Relaxed structures from a DFT study of NF3 adsorbed on bare TiN(100)

They can include metastable forms and reference structures, such as a clean host or a free molecule. Learned potentials proposed many of the starting structures, and made any amorphous part.

A slab (F3N53Ti52), relaxed in r2SCAN+rVV10 with the first 52 atoms held:
108
Lattice="10.77 0 0 0 10.77 0 0 0 23" pbc="T T F"
N 0 0 5
Ti 2.071 0.414 5
N 4.142 0.828 5
Ti 6.213 1.243 5
N 8.285 1.657 5
Ti 10.356 2.071 5
N 1.657 2.485 5
Ti 3.728 2.9 5
N 5.799 3.314 5
Ti 7.87 3.728 5
N 9.941 4.142 5
Ti 1.243 4.557 5
N 3.314 4.971 5
Ti 5.385 5.385 5
N 7.456 5.799 5
Ti 9.527 6.213 5
N 0.828 6.628 5
Ti 2.9 7.042 5
N 4.971 7.456 5
Ti 7.042 7.87 5
N 9.113 8.285 5
Ti 0.414 8.699 5
N 2.485 9.113 5
Ti 4.557 9.527 5
N 6.628 9.941 5
Ti 8.699 10.356 5
Ti 0 0 7.112
N 2.071 0.414 7.112
Ti 4.142 0.828 7.112
N 6.213 1.243 7.112
Ti 8.285 1.657 7.112
N 10.356 2.071 7.112
Ti 1.657 2.485 7.112
N 3.728 2.9 7.112
Ti 5.799 3.314 7.112
N 7.87 3.728 7.112
Ti 9.941 4.142 7.112
N 1.243 4.557 7.112
Ti 3.314 4.971 7.112
N 5.385 5.385 7.112
Ti 7.456 5.799 7.112
N 9.527 6.213 7.112
Ti 0.828 6.628 7.112
N 2.9 7.042 7.112
Ti 4.971 7.456 7.112
N 7.042 7.87 7.112
Ti 9.113 8.285 7.112
N 0.414 8.699 7.112
Ti 2.485 9.113 7.112
N 4.557 9.527 7.112
Ti 6.628 9.941 7.112
N 8.699 10.356 7.112
Ti 2.07 0.409 9.207
N 4.147 0.829 9.239
Ti 6.251 1.223 9.224
Ti 10.326 2.043 9.212
N 1.649 2.477 9.236
Ti 3.731 2.906 9.22
N 5.802 3.31 9.236
Ti 7.872 3.705 9.202
N 9.941 4.142 9.238
Ti 1.254 4.543 9.214
N 3.318 4.97 9.229
Ti 5.383 5.392 9.22
N 7.458 5.805 9.243
Ti 9.523 6.252 9.213
N 0.827 6.626 9.228
Ti 2.896 7.031 9.214
N 4.983 7.459 9.241
Ti 7.081 7.916 9.231
Ti 0.367 8.701 9.218
N 2.487 9.106 9.238
Ti 4.587 9.53 9.205
Ti 8.694 10.346 9.24
N 8.285 1.657 9.278
N 9.111 8.29 9.273
N 6.633 9.947 9.286
N 10.768 10.768 9.253
Ti 4.122 0.845 11.222
Ti 1.665 2.492 11.225
Ti 5.777 3.333 11.222
Ti 9.963 4.139 11.215
Ti 3.314 4.969 11.227
Ti 7.468 5.792 11.22
Ti 0.827 6.61 11.208
Ti 4.962 7.428 11.226
Ti 2.509 9.099 11.213
N 6.185 1.267 11.321
N 10.363 2.078 11.329
N 7.866 3.76 11.328
N 9.546 6.181 11.293
N 7.042 7.867 11.32
N 0.469 8.631 11.291
N 4.528 9.52 11.345
Ti 0.038 10.768 11.325
N 2.069 0.41 11.372
N 3.724 2.903 11.374
N 1.245 4.545 11.372
N 5.38 5.394 11.374
N 2.901 7.033 11.363
N 8.649 10.387 11.364
Ti 6.498 9.93 11.535
Ti 8.24 1.782 11.568
Ti 9.12 8.291 11.734
N 9.418 10.111 12.508
F 6.548 9.934 13.322
F 8.21 1.849 13.352
F 9.009 7.663 13.426

A slab (F3N53Ti52), relaxed in r2SCAN+rVV10 with the first 52 atoms held:
108
Lattice="10.77 0 0 0 10.77 0 0 0 23" pbc="T T F"
N 0 0 5
Ti 2.071 0.414 5
N 4.142 0.828 5
Ti 6.213 1.243 5
N 8.285 1.657 5
Ti 10.356 2.071 5
N 1.657 2.485 5
Ti 3.728 2.9 5
N 5.799 3.314 5
Ti 7.87 3.728 5
N 9.941 4.142 5
Ti 1.243 4.557 5
N 3.314 4.971 5
Ti 5.385 5.385 5
N 7.456 5.799 5
Ti 9.527 6.213 5
N 0.828 6.628 5
Ti 2.9 7.042 5
N 4.971 7.456 5
Ti 7.042 7.87 5
N 9.113 8.285 5
Ti 0.414 8.699 5
N 2.485 9.113 5
Ti 4.557 9.527 5
N 6.628 9.941 5
Ti 8.699 10.356 5
Ti 0 0 7.112
N 2.071 0.414 7.112
Ti 4.142 0.828 7.112
N 6.213 1.243 7.112
Ti 8.285 1.657 7.112
N 10.356 2.071 7.112
Ti 1.657 2.485 7.112
N 3.728 2.9 7.112
Ti 5.799 3.314 7.112
N 7.87 3.728 7.112
Ti 9.941 4.142 7.112
N 1.243 4.557 7.112
Ti 3.314 4.971 7.112
N 5.385 5.385 7.112
Ti 7.456 5.799 7.112
N 9.527 6.213 7.112
Ti 0.828 6.628 7.112
N 2.9 7.042 7.112
Ti 4.971 7.456 7.112
N 7.042 7.87 7.112
Ti 9.113 8.285 7.112
N 0.414 8.699 7.112
Ti 2.485 9.113 7.112
N 4.557 9.527 7.112
Ti 6.628 9.941 7.112
N 8.699 10.356 7.112
N 10.768 0.004 9.241
Ti 2.071 0.413 9.226
N 4.143 0.832 9.241
Ti 6.209 1.261 9.229
N 8.284 1.659 9.242
Ti 10.349 2.099 9.218
N 1.658 2.487 9.239
Ti 3.736 2.903 9.225
Ti 7.886 3.741 9.227
Ti 1.215 4.553 9.217
N 3.311 4.97 9.244
Ti 5.403 5.374 9.209
Ti 9.52 6.182 9.226
N 0.825 6.624 9.24
Ti 2.903 7.041 9.225
N 4.973 7.454 9.241
Ti 7.046 7.856 9.227
N 9.113 8.276 9.245
Ti 0.413 8.691 9.223
N 2.485 9.112 9.238
Ti 4.558 9.531 9.223
N 6.628 9.943 9.24
Ti 8.697 10.356 9.222
N 5.805 3.316 9.255
N 9.941 4.142 9.268
N 7.457 5.798 9.253
Ti 4.145 0.835 11.236
Ti 8.285 1.658 11.232
Ti 1.654 2.49 11.229
Ti 3.329 4.976 11.233
Ti 0.828 6.622 11.231
Ti 4.971 7.451 11.235
Ti 9.107 8.288 11.233
Ti 2.487 9.111 11.232
Ti 6.628 9.942 11.231
Ti 0.001 10.76 11.227
N 10.361 2.058 11.338
Ti 5.791 3.321 11.325
N 7.884 3.716 11.303
N 1.252 4.559 11.334
N 5.371 5.394 11.277
Ti 7.449 5.789 11.324
N 9.528 6.22 11.348
N 2.07 0.413 11.375
N 6.215 1.238 11.374
N 3.721 2.902 11.364
N 2.901 7.042 11.373
N 7.038 7.877 11.363
N 0.415 8.697 11.377
N 4.555 9.53 11.375
N 8.7 10.353 11.375
Ti 9.939 4.14 11.552
F 9.975 4.117 13.349
F 5.903 3.629 13.419
F 7.149 5.58 13.425
N 5.908 5.01 14.062

A slab (F3N53Ti52), relaxed in rev-vdW-DF2 with the first 52 atoms held:
108
Lattice="10.7851 0 0 0 10.7851 0 0 0 23.0322" pbc="T T F"
N 0 0 5.007
Ti 2.074 0.415 5.007
N 4.148 0.829 5.007
Ti 6.222 1.245 5.007
N 8.297 1.659 5.007
Ti 10.37 2.074 5.007
N 1.659 2.489 5.007
Ti 3.733 2.904 5.007
N 5.807 3.319 5.007
Ti 7.881 3.733 5.007
N 9.955 4.148 5.007
Ti 1.245 4.563 5.007
N 3.319 4.978 5.007
Ti 5.393 5.393 5.007
N 7.466 5.807 5.007
Ti 9.54 6.222 5.007
N 0.829 6.637 5.007
Ti 2.904 7.052 5.007
N 4.978 7.466 5.007
Ti 7.052 7.881 5.007
N 9.126 8.297 5.007
Ti 0.415 8.711 5.007
N 2.489 9.126 5.007
Ti 4.563 9.54 5.007
N 6.637 9.955 5.007
Ti 8.711 10.37 5.007
Ti 0 0 7.122
N 2.074 0.415 7.122
Ti 4.148 0.829 7.122
N 6.222 1.245 7.122
Ti 8.297 1.659 7.122
N 10.37 2.074 7.122
Ti 1.659 2.489 7.122
N 3.733 2.904 7.122
Ti 5.807 3.319 7.122
N 7.881 3.733 7.122
Ti 9.955 4.148 7.122
N 1.245 4.563 7.122
Ti 3.319 4.978 7.122
N 5.393 5.393 7.122
Ti 7.466 5.807 7.122
N 9.54 6.222 7.122
Ti 0.829 6.637 7.122
N 2.904 7.052 7.122
Ti 4.978 7.466 7.122
N 7.052 7.881 7.122
Ti 9.126 8.297 7.122
N 0.415 8.711 7.122
Ti 2.489 9.126 7.122
N 4.563 9.54 7.122
Ti 6.637 9.955 7.122
N 8.711 10.37 7.122
Ti 2.083 0.417 9.229
N 4.152 0.829 9.248
Ti 6.226 1.223 9.224
Ti 10.374 2.066 9.227
N 1.658 2.488 9.247
Ti 3.731 2.907 9.234
Ti 7.875 3.766 9.22
Ti 1.24 4.558 9.23
Ti 5.421 5.403 9.223
Ti 9.504 6.252 9.235
Ti 2.901 7.05 9.225
Ti 0.373 8.704 9.223
Ti 4.605 9.549 9.222
Ti 8.687 10.323 9.231
N 8.297 1.656 9.258
N 5.81 3.317 9.251
N 9.951 4.154 9.257
N 3.324 4.981 9.251
N 7.465 5.815 9.287
N 0.821 6.635 9.257
N 4.986 7.47 9.261
Ti 7.086 7.886 9.251
N 9.123 8.295 9.271
N 2.49 9.125 9.255
N 6.641 9.95 9.287
N 10.779 10.781 9.257
Ti 0.01 0.007 11.242
Ti 4.149 0.83 11.24
Ti 8.297 1.655 11.236
Ti 1.657 2.49 11.243
Ti 5.807 3.329 11.235
Ti 9.952 4.141 11.241
Ti 3.31 4.977 11.238
Ti 0.84 6.632 11.242
Ti 4.97 7.466 11.244
Ti 2.489 9.123 11.234
N 6.221 1.26 11.341
N 7.883 3.723 11.342
N 5.377 5.389 11.344
N 9.556 6.184 11.329
N 7.018 7.874 11.333
N 0.463 8.721 11.323
N 4.553 9.539 11.342
N 8.709 10.412 11.329
N 2.078 0.412 11.387
N 10.37 2.07 11.385
N 3.734 2.905 11.388
N 1.243 4.56 11.387
N 2.901 7.053 11.386
Ti 7.463 5.802 11.57
Ti 6.631 9.961 11.57
Ti 9.158 8.303 11.719
F 7.405 5.701 13.37
N 9.211 8.319 13.434
F 6.537 10.031 13.37
F 9.201 8.325 14.786

A slab (F3N53Ti52), relaxed in vdW-DF2 with the first 52 atoms held:
108
Lattice="11.0371 0 0 0 11.0371 0 0 0 23.5704" pbc="T T F"
N 0 0 5.124
Ti 2.122 0.424 5.124
N 4.245 0.849 5.124
Ti 6.367 1.274 5.124
N 8.491 1.698 5.124
Ti 10.613 2.122 5.124
N 1.698 2.547 5.124
Ti 3.821 2.972 5.124
N 5.943 3.396 5.124
Ti 8.065 3.821 5.124
N 10.188 4.245 5.124
Ti 1.274 4.67 5.124
N 3.396 5.094 5.124
Ti 5.519 5.519 5.124
N 7.641 5.943 5.124
Ti 9.763 6.367 5.124
N 0.849 6.792 5.124
Ti 2.972 7.217 5.124
N 5.094 7.641 5.124
Ti 7.217 8.065 5.124
N 9.339 8.491 5.124
Ti 0.424 8.915 5.124
N 2.547 9.339 5.124
Ti 4.67 9.763 5.124
N 6.792 10.188 5.124
Ti 8.915 10.613 5.124
Ti 0 0 7.288
N 2.122 0.424 7.288
Ti 4.245 0.849 7.288
N 6.367 1.274 7.288
Ti 8.491 1.698 7.288
N 10.613 2.122 7.288
Ti 1.698 2.547 7.288
N 3.821 2.972 7.288
Ti 5.943 3.396 7.288
N 8.065 3.821 7.288
Ti 10.188 4.245 7.288
N 1.274 4.67 7.288
Ti 3.396 5.094 7.288
N 5.519 5.519 7.288
Ti 7.641 5.943 7.288
N 9.763 6.367 7.288
Ti 0.849 6.792 7.288
N 2.972 7.217 7.288
Ti 5.094 7.641 7.288
N 7.217 8.065 7.288
Ti 9.339 8.491 7.288
N 0.424 8.915 7.288
Ti 2.547 9.339 7.288
N 4.67 9.763 7.288
Ti 6.792 10.188 7.288
N 8.915 10.613 7.288
Ti 2.101 0.421 9.435
Ti 6.388 1.228 9.447
Ti 10.622 2.07 9.432
Ti 8.044 3.862 9.434
Ti 5.53 5.542 9.448
Ti 4.743 9.767 9.445
N -0.001 0.004 9.471
N 4.251 0.848 9.476
N 8.495 1.689 9.489
N 1.694 2.557 9.48
Ti 3.815 2.983 9.456
N 5.939 3.393 9.477
N 10.18 4.236 9.47
Ti 1.256 4.72 9.466
N 3.385 5.105 9.491
N 7.626 5.944 9.474
Ti 9.767 6.413 9.464
N 0.837 6.801 9.478
Ti 2.906 7.206 9.466
N 5.095 7.645 9.499
Ti 7.273 8.067 9.489
N 9.344 8.485 9.494
Ti 0.379 8.904 9.463
N 2.561 9.344 9.472
N 6.816 10.174 9.501
Ti 8.921 10.554 9.489
Ti 4.283 0.848 11.499
Ti 8.472 1.697 11.501
Ti 1.712 2.536 11.506
Ti 5.922 3.409 11.5
Ti 10.184 4.229 11.482
Ti 3.349 5.111 11.529
N 9.681 6.25 11.468
Ti 5.085 7.647 11.518
N 0.504 9.037 11.468
Ti 2.556 9.361 11.482
N 2.147 0.443 11.594
N 6.374 1.277 11.604
N 10.613 2.13 11.592
N 3.816 2.974 11.639
N 8.053 3.794 11.593
N 5.494 5.515 11.604
N 7.221 8.052 11.633
N 4.68 9.759 11.602
N 8.931 10.61 11.628
N 1.25 4.672 11.669
N 2.963 7.238 11.671
Ti 0.013 0.044 11.86
Ti 7.607 5.908 11.855
Ti 6.849 10.142 11.898
Ti 0.73 6.875 12.012
Ti 9.52 8.369 12.039
N 10.67 7.604 13.321
F 0.042 0.03 13.686
F 7.631 5.893 13.683
F 6.789 10.194 13.723

A slab (F3N53Ti52), relaxed in rev-vdW-DF2 with the first 52 atoms held:
108
Lattice="10.7851 0 0 0 10.7851 0 0 0 23.0322" pbc="T T F"
N 0 0 5.007
Ti 2.074 0.415 5.007
N 4.148 0.829 5.007
Ti 6.222 1.245 5.007
N 8.297 1.659 5.007
Ti 10.37 2.074 5.007
N 1.659 2.489 5.007
Ti 3.733 2.904 5.007
N 5.807 3.319 5.007
Ti 7.881 3.733 5.007
N 9.955 4.148 5.007
Ti 1.245 4.563 5.007
N 3.319 4.978 5.007
Ti 5.393 5.393 5.007
N 7.466 5.807 5.007
Ti 9.54 6.222 5.007
N 0.829 6.637 5.007
Ti 2.904 7.052 5.007
N 4.978 7.466 5.007
Ti 7.052 7.881 5.007
N 9.126 8.297 5.007
Ti 0.415 8.711 5.007
N 2.489 9.126 5.007
Ti 4.563 9.54 5.007
N 6.637 9.955 5.007
Ti 8.711 10.37 5.007
Ti 0 0 7.122
N 2.074 0.415 7.122
Ti 4.148 0.829 7.122
N 6.222 1.245 7.122
Ti 8.297 1.659 7.122
N 10.37 2.074 7.122
Ti 1.659 2.489 7.122
N 3.733 2.904 7.122
Ti 5.807 3.319 7.122
N 7.881 3.733 7.122
Ti 9.955 4.148 7.122
N 1.245 4.563 7.122
Ti 3.319 4.978 7.122
N 5.393 5.393 7.122
Ti 7.466 5.807 7.122
N 9.54 6.222 7.122
Ti 0.829 6.637 7.122
N 2.904 7.052 7.122
Ti 4.978 7.466 7.122
N 7.052 7.881 7.122
Ti 9.126 8.297 7.122
N 0.415 8.711 7.122
Ti 2.489 9.126 7.122
N 4.563 9.54 7.122
Ti 6.637 9.955 7.122
N 8.711 10.37 7.122
Ti 2.064 0.434 9.233
N 4.151 0.83 9.246
Ti 6.228 1.242 9.219
Ti 10.408 2.074 9.217
Ti 3.709 2.91 9.215
N 5.802 3.324 9.247
Ti 7.881 3.726 9.229
N 9.956 4.143 9.248
Ti 1.244 4.57 9.223
Ti 5.38 5.423 9.22
N 7.467 5.803 9.246
Ti 9.57 6.227 9.226
Ti 2.892 7.058 9.244
Ti 7.026 7.874 9.226
Ti 0.434 8.705 9.239
Ti 4.556 9.512 9.224
Ti 8.725 10.369 9.238
N 8.307 1.655 9.252
N 1.663 2.501 9.267
N 3.318 4.984 9.25
N 0.83 6.636 9.29
N 4.968 7.467 9.281
N 9.122 8.291 9.252
N 2.49 9.129 9.277
N 6.633 9.954 9.25
N 0.001 10.784 9.264
Ti 4.153 0.858 11.223
Ti 8.285 1.652 11.241
Ti 5.825 3.31 11.229
Ti 9.933 4.132 11.235
Ti 3.344 4.98 11.238
Ti 7.444 5.784 11.232
Ti 9.045 8.253 11.227
Ti 6.625 9.965 11.241
Ti 0.019 0.03 11.331
N 2.136 0.508 11.274
N 3.757 2.916 11.344
N 1.248 4.553 11.327
N 9.516 6.195 11.346
N 2.892 7.05 11.34
Ti 2.502 9.131 11.348
N 6.23 1.243 11.388
N 10.363 2.063 11.355
N 7.88 3.724 11.385
N 5.393 5.377 11.352
N 7.04 7.88 11.367
N 0.344 8.644 11.408
N 4.549 9.554 11.361
N 8.707 10.362 11.379
Ti 1.683 2.502 11.556
Ti 0.828 6.514 11.577
Ti 4.991 7.469 11.564
N 0.855 9.391 12.471
F 1.675 2.516 13.364
F 0.785 6.553 13.373
F 4.986 7.449 13.375

A slab (F3N53Ti52), relaxed in vdW-DF2 with the first 52 atoms held:
108
Lattice="11.0371 0 0 0 11.0371 0 0 0 23.5704" pbc="T T F"
N 0 0 5.124
Ti 2.122 0.424 5.124
N 4.245 0.849 5.124
Ti 6.367 1.274 5.124
N 8.491 1.698 5.124
Ti 10.613 2.122 5.124
N 1.698 2.547 5.124
Ti 3.821 2.972 5.124
N 5.943 3.396 5.124
Ti 8.065 3.821 5.124
N 10.188 4.245 5.124
Ti 1.274 4.67 5.124
N 3.396 5.094 5.124
Ti 5.519 5.519 5.124
N 7.641 5.943 5.124
Ti 9.763 6.367 5.124
N 0.849 6.792 5.124
Ti 2.972 7.217 5.124
N 5.094 7.641 5.124
Ti 7.217 8.065 5.124
N 9.339 8.491 5.124
Ti 0.424 8.915 5.124
N 2.547 9.339 5.124
Ti 4.67 9.763 5.124
N 6.792 10.188 5.124
Ti 8.915 10.613 5.124
Ti 0 0 7.288
N 2.122 0.424 7.288
Ti 4.245 0.849 7.288
N 6.367 1.274 7.288
Ti 8.491 1.698 7.288
N 10.613 2.122 7.288
Ti 1.698 2.547 7.288
N 3.821 2.972 7.288
Ti 5.943 3.396 7.288
N 8.065 3.821 7.288
Ti 10.188 4.245 7.288
N 1.274 4.67 7.288
Ti 3.396 5.094 7.288
N 5.519 5.519 7.288
Ti 7.641 5.943 7.288
N 9.763 6.367 7.288
Ti 0.849 6.792 7.288
N 2.972 7.217 7.288
Ti 5.094 7.641 7.288
N 7.217 8.065 7.288
Ti 9.339 8.491 7.288
N 0.424 8.915 7.288
Ti 2.547 9.339 7.288
N 4.67 9.763 7.288
Ti 6.792 10.188 7.288
N 8.915 10.613 7.288
Ti 6.371 1.267 9.43
Ti 10.665 2.123 9.437
Ti 3.783 2.981 9.431
Ti 8.066 3.811 9.442
Ti 5.501 5.564 9.438
Ti 9.807 6.377 9.447
Ti 7.182 8.057 9.442
Ti 4.657 9.72 9.446
Ti 2.108 0.451 9.469
N 4.248 0.849 9.472
N 8.501 1.693 9.479
N 1.702 2.564 9.471
N 5.937 3.402 9.474
N 10.188 4.238 9.474
Ti 1.274 4.68 9.451
N 3.397 5.102 9.475
N 7.642 5.937 9.472
N 0.85 6.789 9.496
Ti 2.953 7.224 9.477
N 5.083 7.641 9.491
N 9.335 8.483 9.481
Ti 0.451 8.9 9.454
N 2.547 9.343 9.505
N 6.787 10.186 9.477
Ti 8.937 10.611 9.46
N 0.002 11.033 9.493
N 2.194 0.556 11.528
Ti 4.246 0.888 11.488
Ti 8.471 1.691 11.508
Ti 5.963 3.385 11.493
Ti 10.16 4.221 11.501
Ti 3.432 5.107 11.505
Ti 7.614 5.911 11.497
Ti 9.251 8.439 11.496
Ti 6.777 10.202 11.508
Ti 0.01 0.042 11.609
N 6.376 1.272 11.641
N 10.609 2.11 11.618
N 3.843 2.988 11.605
N 8.063 3.809 11.639
N 1.275 4.666 11.591
N 5.521 5.507 11.61
N 9.747 6.334 11.607
N 2.958 7.213 11.609
N 7.204 8.063 11.628
Ti 2.577 9.316 11.627
N 4.656 9.771 11.625
N 8.911 10.606 11.634
N 0.339 8.818 11.675
Ti 1.735 2.563 11.886
Ti 0.833 6.641 11.928
Ti 5.128 7.647 11.892
N 0.887 9.617 12.714
F 1.718 2.581 13.716
F 0.802 6.683 13.744
F 5.12 7.622 13.724
